Relaxed point defects in Ga2O3 (Pna21)

Each is one defect in a periodic cell, named by the atoms that it adds and removes. Nearby atoms may have rearranged, and its site needn't be the most stable one. Unless it was free, the lattice is the bulk crystal's, which may come from another functional.

O in place of one Ga atom (Ga31O49, charge -3), loosely relaxed in r2SCAN:
80
Lattice="5.0427 8.6715 0 5.0427 -8.6715 0 5.0427 0 -9.2854" pbc="T T T"
Ga 5.929 0.231 -9.254
O 10.978 -4.364 -9.207
Ga 13.476 -1.438 -9.179
Ga 10.97 0.199 -9.244
Ga 8.49 4.167 -9.19
Ga 11.074 5.784 -9.165
Ga 8.617 -1.428 -9.146
O 12.637 2.737 -8.156
O 10.241 7.252 -8.108
O 10.247 -7.163 -7.997
O 7.586 -2.639 -7.966
O 7.471 -0.055 -8.02
O 12.529 -0.115 -7.988
O 10.205 1.458 -7.966
O 10.084 4.475 -8.003
O 7.889 5.825 -8.001
O 10.12 -1.332 -7.926
O 7.77 2.933 -7.91
Ga 10.999 -5.463 -7.6
O 9.464 -4.417 -7.635
Ga 8.522 -7.34 -7.46
Ga 8.485 1.328 -7.42
Ga 11.021 3.011 -7.433
Ga 6.639 -1.305 -6.656
Ga 11.636 -1.35 -6.683
Ga 9.126 -2.949 -6.574
Ga 9.134 5.686 -6.575
O 10.876 -2.857 -5.797
O 5.793 -2.8 -5.774
O 8.321 7.224 -5.773
O 8.304 -1.466 -5.713
O 8.364 -7.245 -5.6
O 8.382 1.392 -5.552
O 5.86 2.983 -5.614
O 10.905 2.977 -5.561
O 5.829 0.025 -5.536
O 10.884 0.005 -5.496
O 8.378 4.332 -5.492
O 8.321 -4.251 -5.337
Ga 6.687 4.586 -4.666
Ga 9.177 -5.721 -4.577
Ga 6.64 -3.991 -4.613
Ga 4.173 -0.256 -4.643
Ga 9.218 -0.252 -4.643
Ga 6.628 1.439 -4.578
Ga 11.709 1.395 -4.566
Ga 9.165 2.939 -4.525
O 4.906 1.503 -3.489
O 7.438 2.836 -3.457
O 7.472 -5.929 -3.402
O 5.164 -4.428 -3.371
O 2.652 0.099 -3.385
O 7.686 0.133 -3.392
O 10.004 1.537 -3.441
O 5.182 4.225 -3.355
O 7.465 5.788 -3.362
O 7.433 -2.85 -3.255
O 4.951 -1.452 -3.326
O 9.984 -1.449 -3.321
Ga 9.181 -3.027 -2.78
Ga 6.683 7.351 -2.771
Ga 4.14 -3.006 -2.717
Ga 6.656 -1.27 -2.694
Ga 5.971 -5.781 -2.022
Ga 8.453 1.263 -1.923
Ga 3.487 1.358 -1.942
Ga 6.02 3.07 -1.887
O 4.23 -5.856 -1.261
O 1.748 1.431 -1.151
O 6.723 1.464 -1.204
O 4.283 2.903 -1.138
O 6.927 -4.446 -1.03
O 4.05 -2.93 -0.92
O 1.738 -1.358 -0.927
O 6.826 -1.245 -0.904
O 4.268 0.008 -0.888
O 9.303 -0.016 -0.861
O 4.294 5.729 -0.926
O 6.836 4.37 -0.833
Ga 3.567 -4.584 -0.032

O in place of one Ga atom (Ga31O49, charge -5), loosely relaxed in r2SCAN:
80
Lattice="5.0427 8.6715 0 5.0427 -8.6715 0 5.0427 0 -9.2854" pbc="T T T"
Ga 11.017 0.233 -9.254
Ga 8.628 -4.892 -9.157
Ga 8.488 -1.365 -9.201
Ga 13.586 -1.401 -9.206
Ga 8.403 4.014 -9.243
Ga 11.09 5.683 -9.155
Ga 10.987 -2.985 -9.099
Ga 5.866 0.759 -9.068
O 9.419 -6.683 -9.047
O 12.691 -2.806 -8.104
O 10.29 -1.388 -8.104
O 7.536 -0.041 -8.125
O 7.56 2.866 -8.094
O 9.872 -4.083 -7.997
O 7.604 -2.629 -7.96
O 12.573 -0.065 -8
O 9.961 4.35 -8
O 10.084 6.881 -8.044
O 10.18 1.402 -7.928
O 7.68 -5.726 -7.664
Ga 8.714 -7.326 -7.387
Ga 8.387 1.457 -7.432
Ga 10.969 2.951 -7.38
O 5.365 0.569 -7.267
Ga 6.518 -1.126 -6.692
Ga 9.149 5.666 -6.687
Ga 9.093 -3.012 -6.631
Ga 11.654 -1.268 -6.622
O 10.838 -2.794 -5.798
O 5.799 -2.747 -5.841
O 8.327 -1.398 -5.833
O 8.325 7.18 -5.799
O 8.377 4.326 -5.567
O 8.407 -7.332 -5.467
O 10.867 0.039 -5.484
O 8.353 1.408 -5.548
O 5.768 2.926 -5.477
O 10.902 2.951 -5.525
O 8.351 -4.272 -5.41
O 5.985 -0.216 -4.98
Ga 6.643 4.523 -4.771
Ga 6.678 -3.888 -4.723
Ga 4.13 -0.372 -4.569
Ga 9.181 -0.252 -4.626
Ga 6.672 -7.259 -4.513
Ga 9.193 -5.728 -4.509
Ga 6.619 1.497 -4.53
Ga 9.177 2.964 -4.518
O 5.286 -4.347 -3.522
O 7.422 2.924 -3.491
O 7.535 -5.906 -3.369
O 7.459 -2.73 -3.376
O 10.021 -1.463 -3.359
O 10.046 1.596 -3.408
O 7.457 5.7 -3.362
O 2.627 0.074 -3.341
O 4.97 1.571 -3.279
O 5.135 4.274 -3.312
O 4.814 -1.555 -3.201
O 7.821 0.222 -3.243
Ga 6.587 -1.157 -2.876
Ga 9.152 -2.982 -2.753
Ga 6.697 7.28 -2.74
Ga 4.085 -3.224 -2.625
Ga 6.045 -5.562 -2.049
Ga 3.503 1.369 -1.936
Ga 6.039 3.04 -1.94
O 4.165 -5.337 -1.667
Ga 8.675 1.351 -1.695
O 1.735 1.552 -1.207
O 6.873 1.526 -1.082
O 4.319 2.875 -1.111
O 6.811 -4.238 -0.965
O 6.831 -1.317 -0.969
O 4.289 -2.846 -0.851
O 1.805 -1.54 -0.937
O 9.538 -0.156 -0.922
O 4.307 0.033 -0.891
O 4.271 5.663 -0.916
O 6.89 4.242 -0.719

O in place of one Ga atom (Ga31O49, charge -2, atomic moments summing to 0.9 μB), loosely relaxed in r2SCAN:
80
Lattice="5.0427 8.6715 0 5.0427 -8.6715 0 5.0427 0 -9.2854" pbc="T T T"
Ga 13.477 -1.437 -9.174
Ga 5.938 0.223 -9.243
Ga 10.961 0.175 -9.237
Ga 8.545 4.186 -9.158
Ga 11.079 5.788 -9.157
Ga 8.613 -1.428 -9.129
O 10.259 7.241 -8.082
O 7.62 -2.691 -7.964
O 10.143 -1.302 -7.955
O 7.474 -0.058 -8.006
O 12.518 -0.124 -7.98
O 5.193 1.481 -7.963
O 10.183 1.494 -7.984
O 12.714 2.814 -8.029
O 7.647 2.947 -7.984
O 10.09 4.467 -7.981
O 7.904 5.794 -8.017
O 9.716 -4.317 -7.842
Ga 8.508 -7.375 -7.432
Ga 8.464 1.36 -7.431
Ga 11.036 3.01 -7.419
Ga 5.911 3.11 -7.416
Ga 11.606 -1.354 -6.67
Ga 9.127 -3.005 -6.607
Ga 6.637 -1.315 -6.632
Ga 9.129 5.678 -6.566
O 10.856 -2.873 -5.8
O 5.788 -2.813 -5.763
O 8.299 7.205 -5.779
O 8.316 -1.497 -5.733
O 8.383 -7.283 -5.57
O 8.362 1.401 -5.56
O 10.883 2.961 -5.557
O 5.827 0.017 -5.495
O 10.866 0.008 -5.496
O 5.838 2.963 -5.543
O 8.343 4.317 -5.506
O 8.317 -4.322 -5.448
Ga 9.202 -0.273 -4.656
Ga 6.656 -4.022 -4.63
Ga 4.156 -0.294 -4.645
Ga 11.707 1.388 -4.58
Ga 6.679 4.609 -4.636
Ga 9.153 -5.725 -4.524
Ga 6.628 1.418 -4.52
Ga 9.146 2.941 -4.528
O 7.453 -5.899 -3.448
O 5.154 -4.428 -3.367
O 2.656 0.109 -3.378
O 7.696 0.135 -3.378
O 4.925 1.545 -3.411
O 10.003 1.556 -3.418
O 7.441 2.835 -3.425
O 5.159 4.241 -3.356
O 7.454 5.804 -3.351
O 7.451 -2.859 -3.293
O 4.944 -1.457 -3.314
O 9.984 -1.43 -3.311
Ga 9.189 -3.005 -2.761
Ga 6.679 7.369 -2.75
Ga 4.129 -3.012 -2.714
Ga 6.66 -1.283 -2.716
Ga 5.931 -5.849 -2.104
Ga 3.495 1.335 -1.918
Ga 8.452 1.264 -1.886
Ga 5.987 3.035 -1.899
O 4.269 -5.859 -1.191
O 7.019 -4.483 -1.155
O 1.746 1.432 -1.159
O 6.743 1.482 -1.138
O 4.257 2.901 -1.12
O 3.984 -2.935 -0.917
O 1.735 -1.358 -0.908
O 6.848 -1.24 -0.926
O 4.268 -0.009 -0.884
O 4.302 5.735 -0.913
O 9.313 -0.015 -0.836
O 6.792 4.338 -0.816
O 6.042 -3.917 -0.381
Ga 3.49 -4.596 -0.034

O in place of one Ga atom (Ga31O49, charge -4, atomic moments summing to 0.9 μB), loosely relaxed in r2SCAN:
80
Lattice="5.0427 8.6715 0 5.0427 -8.6715 0 5.0427 0 -9.2854" pbc="T T T"
Ga 8.438 4 -9.268
Ga 8.625 -4.8 -9.172
Ga 8.495 -1.373 -9.181
Ga 13.582 -1.365 -9.154
Ga 11 0.249 -9.232
Ga 11.075 5.711 -9.153
Ga 11.006 -2.966 -9.086
Ga 5.888 0.659 -9.12
O 9.741 -6.522 -8.818
O 10.278 -1.369 -8.127
O 7.502 -0.056 -8.081
O 7.611 2.93 -8.061
O 9.87 -4.023 -7.99
O 12.687 -2.731 -8.041
O 7.6 -2.638 -7.965
O 12.563 -0.022 -8.003
O 9.968 4.4 -8.015
O 10.122 6.946 -8.003
O 10.152 1.427 -7.939
O 7.632 -5.717 -7.784
Ga 8.652 -7.26 -7.403
Ga 8.353 1.465 -7.439
Ga 10.934 2.976 -7.385
O 5.301 0.704 -7.315
Ga 6.612 -1.274 -6.666
Ga 9.124 -3.035 -6.587
Ga 11.686 -1.28 -6.633
Ga 9.161 5.679 -6.644
O 5.824 -2.838 -5.797
O 10.849 -2.777 -5.775
O 8.364 -1.445 -5.811
O 8.348 7.2 -5.777
O 8.343 1.398 -5.561
O 8.367 -7.283 -5.501
O 10.884 0.029 -5.516
O 5.796 2.95 -5.46
O 10.877 2.955 -5.525
O 8.376 4.343 -5.519
O 8.347 -4.306 -5.426
O 5.965 -0.191 -5.182
Ga 6.639 4.549 -4.772
Ga 6.671 -4.011 -4.657
Ga 9.211 -0.247 -4.653
Ga 4.156 -0.282 -4.612
Ga 6.609 1.472 -4.588
Ga 9.198 -5.731 -4.519
Ga 11.699 1.403 -4.52
Ga 9.152 2.944 -4.518
O 9.984 1.494 -3.474
O 7.462 -5.853 -3.403
O 5.198 -4.398 -3.423
O 2.621 0.084 -3.359
O 4.913 1.49 -3.369
O 7.449 2.826 -3.43
O 7.456 -2.813 -3.343
O 9.991 -1.449 -3.327
O 7.746 0.143 -3.312
O 5.157 4.258 -3.31
O 7.437 5.735 -3.35
O 4.87 -1.48 -3.248
Ga 6.625 -1.245 -2.799
Ga 4.099 -3.077 -2.712
Ga 9.169 -3.001 -2.74
Ga 6.673 7.318 -2.734
Ga 6.06 -5.586 -1.97
Ga 3.528 1.327 -1.954
Ga 8.575 1.27 -1.919
Ga 6.079 3.057 -1.926
O 4.201 -5.642 -1.509
O 1.779 1.517 -1.216
O 4.335 2.864 -1.163
O 6.855 1.502 -1.098
O 6.82 -4.234 -0.933
O 4.267 -2.916 -0.893
O 1.766 -1.451 -0.912
O 6.838 -1.343 -0.936
O 9.447 -0.053 -0.886
O 4.306 0.002 -0.893
O 4.268 5.694 -0.891
O 6.905 4.302 -0.763

Ga in place of one O atom (Ga33O47, charge +1), loosely relaxed in r2SCAN:
80
Lattice="5.0427 8.6715 0 5.0427 -8.6715 0 5.0427 0 -9.2854" pbc="T T T"
Ga 8.477 -4.648 -9.267
Ga 11.043 5.779 -9.19
Ga 11.051 -2.954 -9.118
Ga 8.577 -1.438 -9.147
Ga 13.5 -1.343 -9.143
O 9.987 -4.345 -8.015
O 7.615 -2.791 -8.029
O 12.755 -2.761 -8.042
O 10.122 -1.718 -7.958
O 5.187 -1.357 -7.991
O 7.589 -0.162 -8.02
O 12.244 -0.145 -8.022
O 10.202 1.518 -7.966
O 12.611 2.936 -7.965
O 9.985 4.568 -8.022
O 7.804 2.963 -7.945
Ga 6.005 2.865 -7.54
Ga 8.487 1.328 -7.404
Ga 10.905 3.121 -7.369
Ga 5.172 0.581 -7.335
Ga 13.204 1.324 -7.325
Ga 9.227 -3.077 -6.592
Ga 6.768 -1.555 -6.601
Ga 11.606 -1.316 -6.558
Ga 9.078 5.671 -6.544
O 5.782 -2.896 -5.758
O 8.321 7.241 -5.787
O 10.897 -2.881 -5.749
O 8.387 -1.559 -5.731
O 5.817 -0.005 -5.651
O 5.809 2.891 -5.601
O 8.327 -4.351 -5.532
O 10.83 0.006 -5.456
O 8.339 1.365 -5.541
O 10.827 2.959 -5.524
O 8.335 4.31 -5.51
O 8.186 -7.254 -5.426
Ga 9.127 -5.742 -4.572
Ga 6.681 -4.103 -4.608
Ga 9.173 -0.284 -4.623
Ga 4.091 -0.234 -4.588
Ga 6.677 4.543 -4.645
Ga 6.635 1.409 -4.528
Ga 9.138 2.943 -4.514
Ga 11.609 1.406 -4.436
O 4.895 1.426 -3.511
O 7.409 2.864 -3.457
O 7.41 -5.775 -3.415
O 7.644 0.11 -3.381
O 9.918 1.516 -3.395
O 5.142 4.204 -3.385
O 5.132 -4.441 -3.333
O 7.446 -2.897 -3.302
O 4.938 -1.437 -3.341
O 9.945 -1.436 -3.266
O 2.604 0.103 -3.306
O 7.466 5.76 -3.333
Ga 9.179 -3.039 -2.763
Ga 6.658 7.308 -2.817
Ga 4.142 -3.003 -2.747
Ga 6.661 -1.327 -2.746
Ga 3.578 1.33 -1.985
Ga 6.043 -5.553 -1.942
Ga 8.582 1.309 -1.931
Ga 6.078 3.109 -1.949
O 6.849 1.535 -1.198
O 1.876 1.591 -1.215
O 4.361 2.875 -1.182
O 4.351 -5.85 -1.091
O 4.276 -2.97 -0.883
O 1.78 -1.376 -0.935
O 6.766 -1.36 -0.898
O 4.307 -0.016 -0.861
O 6.857 4.417 -0.884
O 4.289 5.771 -0.894
O 6.853 -4.277 -0.841
O 9.377 0.035 -0.785
Ga 1.11 0.286 -0.238
Ga 5.933 0.391 -0.056
Ga 3.483 4.084 -0.019

Ga in place of one O atom (Ga33O47, charge +3), loosely relaxed in r2SCAN:
80
Lattice="5.0427 8.6715 0 5.0427 -8.6715 0 5.0427 0 -9.2854" pbc="T T T"
Ga 10.981 -2.984 -9.226
Ga 8.429 -1.391 -9.225
Ga 13.536 -1.447 -9.229
Ga 10.905 2.721 -9.128
O 12.764 -2.949 -8.179
O 7.616 -2.996 -8.111
O 10.149 -1.582 -8.104
O 10.215 1.334 -8.083
O 12.583 2.903 -8.054
O 10.168 4.3 -8.098
O 10.139 -7.231 -7.985
O 9.95 -4.24 -8.049
O 12.475 -0.201 -8.038
O 7.422 -0.12 -8.049
O 7.658 2.862 -8.033
O 10.162 7.019 -8.002
Ga 8.376 -7.374 -7.502
Ga 5.93 3.002 -7.47
Ga 8.521 1.334 -7.44
Ga 6.652 -4.521 -6.887
Ga 9.193 -2.929 -6.668
Ga 9.152 5.683 -6.729
Ga 6.574 -1.249 -6.598
Ga 11.626 -1.24 -6.573
O 5.919 -2.987 -5.877
O 8.309 -1.456 -5.86
O 10.859 -2.81 -5.82
O 8.308 7.135 -5.838
O 8.24 -4.331 -5.682
O 8.327 -7.307 -5.634
O 8.341 1.4 -5.576
O 5.769 3.05 -5.596
O 8.42 4.332 -5.65
O 5.777 0.049 -5.492
O 10.815 0.048 -5.509
O 10.939 3.024 -5.539
Ga 6.813 4.662 -4.816
Ga 9.059 -5.776 -4.731
Ga 4.104 -0.34 -4.713
Ga 9.156 -0.274 -4.651
Ga 6.624 1.464 -4.573
Ga 11.64 1.451 -4.585
Ga 9.204 2.963 -4.627
Ga 6.678 -4.084 -4.348
O 7.353 2.995 -3.565
O 7.481 -5.775 -3.478
O 4.978 -1.475 -3.413
O 2.675 0.147 -3.434
O 7.646 0.2 -3.358
O 9.975 1.618 -3.418
O 4.937 1.792 -3.413
O 7.4 5.805 -3.361
O 5.091 -4.413 -3.335
O 7.578 -2.839 -3.342
O 9.944 -1.434 -3.338
Ga 9.364 -3.18 -2.894
Ga 4.093 -2.966 -2.797
Ga 6.705 -1.315 -2.812
Ga 6.631 7.426 -2.825
Ga 5.771 3.406 -2.465
Ga 5.901 -5.725 -1.99
Ga 3.512 1.325 -1.984
Ga 8.437 1.296 -1.896
O 1.776 1.478 -1.226
O 4.208 -5.86 -1.149
O 6.703 1.468 -1.067
O 4.342 2.885 -1.091
O 6.705 -4.357 -0.956
O 6.759 -1.447 -0.951
O 4.241 -0.082 -0.98
O 4.241 5.705 -0.968
O 4.175 -2.944 -0.937
O 1.686 -1.397 -0.939
O 9.302 -0.022 -0.852
O 6.701 4.217 -0.936
Ga 3.439 -4.564 -0.079
Ga 5.881 0.044 -0.042
Ga 0.892 0.339 -0.046
Ga 3.29 4.136 -0.039
Ga 5.916 5.753 -0.006

Ga in place of one O atom (Ga33O47, charge +5), loosely relaxed in r2SCAN:
80
Lattice="5.0427 8.6715 0 5.0427 -8.6715 0 5.0427 0 -9.2854" pbc="T T T"
Ga 8.347 -4.56 -9.266
Ga 10.987 -2.961 -9.267
Ga 10.975 -5.882 -9.157
Ga 8.511 -1.497 -9.162
Ga 10.979 5.639 -9.165
Ga 13.474 -1.45 -9.029
O 10.17 -4.521 -8.077
O 12.636 -3.101 -8.067
O 7.714 -2.977 -8.135
O 10.18 7.059 -8.071
O 10.104 -1.788 -7.959
O 7.379 -0.176 -7.981
O 7.465 2.797 -7.997
O 12.728 2.795 -8.022
O 9.945 4.375 -7.987
O 12.278 -0.278 -7.946
O 10.131 1.395 -7.938
Ga 13.398 1.159 -7.57
Ga 8.4 1.266 -7.382
Ga 10.993 2.951 -7.427
Ga 6.64 4.103 -6.825
Ga 9.087 -3.008 -6.609
Ga 9.196 5.644 -6.561
Ga 11.561 -1.365 -6.497
Ga 6.598 -1.284 -6.499
O 10.912 -3.06 -5.813
O 5.829 -2.838 -5.801
O 8.319 -1.504 -5.765
O 8.308 7.141 -5.841
O 8.394 -7.354 -5.688
O 8.343 -4.37 -5.565
O 5.775 0.09 -5.578
O 10.873 2.917 -5.571
O 8.215 4.269 -5.631
O 8.353 1.36 -5.526
O 5.897 2.977 -5.476
O 10.824 -0.071 -5.387
Ga 6.716 -4.036 -4.703
Ga 4.141 -0.298 -4.702
Ga 9.196 -5.747 -4.626
Ga 9.137 -0.304 -4.59
Ga 11.731 1.378 -4.648
Ga 9.143 2.911 -4.609
Ga 6.611 1.418 -4.521
Ga 6.679 4.513 -4.289
O 7.473 -5.913 -3.499
O 5.103 -4.392 -3.516
O 2.642 0.139 -3.368
O 4.943 1.576 -3.401
O 7.495 2.857 -3.366
O 7.407 -2.906 -3.293
O 4.954 -1.381 -3.336
O 7.695 0.152 -3.318
O 9.973 1.621 -3.323
O 5.088 4.23 -3.279
O 7.503 5.847 -3.331
O 9.908 -1.386 -3.175
Ga 4.191 -2.954 -2.794
Ga 6.675 -1.291 -2.757
Ga 6.648 7.382 -2.825
Ga 9.13 -3.008 -2.728
Ga 5.975 -5.659 -2.366
Ga 3.478 1.258 -1.975
Ga 8.47 1.469 -1.966
Ga 5.884 2.947 -1.929
O 4.384 -5.777 -1.051
O 6.794 1.469 -1.129
O 4.199 2.765 -1.096
O 1.622 1.438 -1.034
O 6.753 -4.49 -0.945
O 4.265 -3.005 -0.938
O 1.716 -1.476 -0.943
O 6.795 -1.412 -0.873
O 6.724 4.296 -0.905
O 4.182 5.753 -0.857
O 4.227 -0.076 -0.828
Ga 0.951 -0.058 -0.013
Ga 5.879 0.289 -0.018
O 9.239 0.453 -0.031
Ga 3.463 4.077 -0.023

Ga in place of one O atom (Ga33O47, charge -1), loosely relaxed in r2SCAN:
80
Lattice="5.0427 8.6715 0 5.0427 -8.6715 0 5.0427 0 -9.2854" pbc="T T T"
Ga 10.935 0.302 -9.282
Ga 8.481 -4.64 -9.231
Ga 11.035 -2.94 -9.129
Ga 8.514 -1.417 -9.119
Ga 13.524 -1.345 -9.113
Ga 11.021 5.718 -9.138
O 9.988 -4.237 -7.987
O 7.656 -2.845 -8.027
O 12.702 -2.766 -8.045
O 10.154 -1.618 -8.003
O 12.321 -0.114 -8.016
O 10.122 1.45 -7.97
O 12.613 2.911 -7.963
O 10.003 4.439 -8.034
O 7.837 3.08 -7.896
O 10.128 6.962 -7.939
O 7.717 -0.285 -7.817
Ga 5.442 0.892 -7.542
Ga 8.343 -7.33 -7.378
Ga 8.363 1.365 -7.425
Ga 10.901 3.001 -7.385
Ga 6.042 3.049 -7.332
Ga 9.188 -3.023 -6.593
Ga 6.728 -1.486 -6.594
Ga 11.635 -1.295 -6.592
Ga 9.157 5.688 -6.618
O 10.888 -2.839 -5.78
O 8.314 7.209 -5.776
O 5.826 -2.893 -5.722
O 5.798 0.066 -5.719
O 8.347 -1.596 -5.643
O 8.24 -7.255 -5.462
O 8.371 -4.35 -5.519
O 10.837 0.027 -5.496
O 8.34 1.411 -5.533
O 10.838 2.955 -5.534
O 8.366 4.378 -5.454
O 5.905 3.057 -5.389
Ga 4.123 -0.225 -4.675
Ga 6.716 -4.111 -4.607
Ga 9.186 -0.267 -4.643
Ga 6.689 4.671 -4.623
Ga 9.157 -5.722 -4.527
Ga 6.642 1.426 -4.53
Ga 11.636 1.412 -4.476
Ga 9.146 2.951 -4.52
O 7.42 -5.75 -3.462
O 4.905 1.439 -3.499
O 4.954 -1.426 -3.375
O 2.629 0.09 -3.358
O 7.613 0.089 -3.439
O 9.948 1.511 -3.423
O 5.141 -4.451 -3.319
O 7.45 -2.909 -3.265
O 10.003 -1.474 -3.349
O 7.51 2.747 -3.307
O 5.177 4.239 -3.312
O 7.48 5.77 -3.283
Ga 4.175 -2.988 -2.754
Ga 6.677 7.332 -2.782
Ga 9.187 -3.009 -2.742
Ga 6.668 -1.326 -2.735
Ga 3.563 1.282 -1.986
Ga 8.46 1.362 -1.999
Ga 6.021 -5.585 -1.942
Ga 6.045 3.083 -1.913
O 1.827 1.528 -1.322
O 6.756 1.489 -1.158
O 4.308 2.842 -1.193
O 4.332 -5.893 -1.052
O 9.194 -0.131 -1.1
O 4.259 -2.963 -0.892
O 1.727 -1.384 -0.91
O 6.726 -1.385 -0.89
O 4.269 -0.053 -0.88
O 6.853 4.389 -0.868
O 4.265 5.715 -0.891
O 6.816 -4.3 -0.849
Ga 0.827 0.292 -0.37
Ga 3.463 4.078 -0.04

Ga in place of one O atom (Ga33O47, charge -3), loosely relaxed in r2SCAN:
80
Lattice="5.0427 8.6715 0 5.0427 -8.6715 0 5.0427 0 -9.2854" pbc="T T T"
Ga 8.407 -4.514 -9.235
Ga 13.523 -1.377 -9.152
Ga 8.407 4.042 -9.197
Ga 10.951 5.727 -9.214
Ga 10.969 -2.86 -9.08
O 7.487 -2.914 -8.189
O 10.252 1.744 -8.187
O 12.673 -0.017 -8.11
O 7.739 5.75 -8.074
O 10.173 -7.152 -8.012
O 10 -4.278 -7.989
O 7.206 -0.1 -8.033
O 9.945 4.468 -8.007
O 10.107 7.103 -8.044
O 7.71 -5.702 -7.908
O 7.756 2.729 -7.942
Ga 9.952 -1.117 -7.665
Ga 8.665 1.045 -7.463
Ga 8.484 -7.289 -7.409
Ga 6.034 3.004 -7.445
Ga 11.032 3.142 -7.388
Ga 6.544 -1.324 -6.644
Ga 9.114 5.662 -6.64
Ga 9.201 -2.982 -6.469
Ga 11.697 -1.375 -6.305
O 5.778 -2.887 -5.821
O 8.39 7.188 -5.708
O 5.78 0.044 -5.551
O 5.846 2.911 -5.582
O 8.328 -7.27 -5.544
O 8.341 -4.35 -5.48
O 10.901 -2.959 -5.511
O 8.042 -1.579 -5.485
O 8.414 1.355 -5.547
O 10.91 2.951 -5.532
O 8.377 4.312 -5.515
O 10.92 -0.045 -5.108
Ga 9.123 -0.329 -4.659
Ga 9.183 -5.744 -4.555
Ga 6.679 -4.013 -4.647
Ga 4.186 -0.208 -4.588
Ga 6.654 1.398 -4.581
Ga 9.18 2.926 -4.553
Ga 6.757 4.485 -4.525
Ga 6.645 -7.207 -4.428
O 4.947 1.514 -3.471
O 7.437 2.869 -3.482
O 7.488 -5.848 -3.385
O 5.17 -4.409 -3.386
O 5.013 -1.451 -3.36
O 7.686 0.172 -3.364
O 9.874 -1.489 -3.263
O 2.68 0.12 -3.329
O 9.977 1.662 -3.322
O 5.148 4.167 -3.342
O 7.472 5.819 -3.306
O 7.43 -2.986 -3.225
Ga 6.6 7.39 -2.86
Ga 4.162 -2.98 -2.792
Ga 6.744 -1.318 -2.794
Ga 9.177 -3.102 -2.73
Ga 3.416 1.392 -1.962
Ga 5.926 -5.583 -1.909
Ga 8.54 1.344 -1.923
Ga 5.95 2.998 -1.925
O 1.695 1.539 -1.171
O 6.789 1.483 -1.221
O 4.197 2.929 -1.203
O 4.203 -5.76 -1.124
O 4.205 -2.99 -0.966
O 1.652 -1.359 -0.992
O 6.851 -1.378 -0.964
O 4.225 0.038 -1.028
O 9.339 -0.021 -0.929
O 6.741 4.325 -0.915
O 4.228 5.709 -0.901
O 6.736 -4.316 -0.787
Ga 3.336 -1.4 -0.033
Ga 0.842 0.334 -0.027
Ga 5.923 0.31 -0.02

Ga in place of one O atom (Ga33O47, charge +2, atomic moments summing to 0.8 μB), loosely relaxed in r2SCAN:
80
Lattice="5.0427 8.6715 0 5.0427 -8.6715 0 5.0427 0 -9.2854" pbc="T T T"
Ga 8.537 -1.437 -9.157
Ga 11.015 5.756 -9.177
Ga 11.035 -2.931 -9.119
Ga 13.501 -1.361 -9.139
O 7.32 -0.01 -8.05
O 9.96 -4.28 -7.996
O 7.584 -2.714 -8.018
O 12.72 -2.747 -8.016
O 10.117 -1.638 -7.978
O 5.155 -1.374 -8.021
O 12.327 -0.114 -8.018
O 10.178 1.496 -7.958
O 12.649 2.936 -7.96
O 7.733 2.973 -7.956
O 9.966 4.534 -8.01
Ga 13.28 1.341 -7.366
Ga 8.447 1.354 -7.426
Ga 5.969 2.971 -7.437
Ga 10.92 3.089 -7.378
Ga 5.352 0.552 -7.331
Ga 9.24 -3.041 -6.565
Ga 6.749 -1.612 -6.562
Ga 11.643 -1.314 -6.568
Ga 9.066 5.645 -6.536
O 8.397 -1.51 -5.768
O 8.35 7.238 -5.783
O 5.766 -2.929 -5.737
O 10.917 -2.869 -5.746
O 5.836 -0.032 -5.619
O 8.333 1.364 -5.557
O 8.278 -7.268 -5.491
O 8.349 -4.338 -5.518
O 10.866 -0.002 -5.458
O 5.831 2.921 -5.535
O 10.86 2.943 -5.53
O 8.331 4.275 -5.514
Ga 6.697 -4.121 -4.597
Ga 9.196 -0.26 -4.624
Ga 4.12 -0.248 -4.576
Ga 6.69 4.547 -4.632
Ga 9.144 -5.731 -4.538
Ga 6.651 1.403 -4.497
Ga 11.648 1.405 -4.474
Ga 9.158 2.926 -4.522
O 4.904 1.426 -3.495
O 7.438 -5.804 -3.425
O 7.653 0.1 -3.381
O 9.938 1.5 -3.413
O 7.454 2.816 -3.4
O 5.167 4.21 -3.357
O 5.151 -4.456 -3.335
O 7.458 -2.895 -3.307
O 4.946 -1.436 -3.311
O 9.954 -1.44 -3.277
O 2.618 0.11 -3.32
O 7.501 5.731 -3.348
Ga 6.681 7.282 -2.911
Ga 9.186 -3.036 -2.754
Ga 4.169 -3.015 -2.74
Ga 6.675 -1.332 -2.734
Ga 3.566 1.334 -1.977
Ga 8.528 1.352 -1.976
Ga 6.035 -5.555 -1.939
Ga 6.061 3.098 -1.924
O 6.816 1.522 -1.173
O 1.849 1.593 -1.191
O 4.333 2.876 -1.176
O 4.35 -5.862 -1.087
O 1.782 -1.433 -1.002
O 4.259 -2.972 -0.874
O 6.755 -1.351 -0.881
O 6.847 4.402 -0.852
O 4.268 5.767 -0.882
O 6.831 -4.26 -0.848
O 4.252 -0.001 -0.812
O 9.323 0.047 -0.815
Ga 1.037 0.182 -0.457
Ga 3.446 -4.649 -0.002
Ga 5.921 0.357 -0.032
Ga 3.451 4.079 -0.022
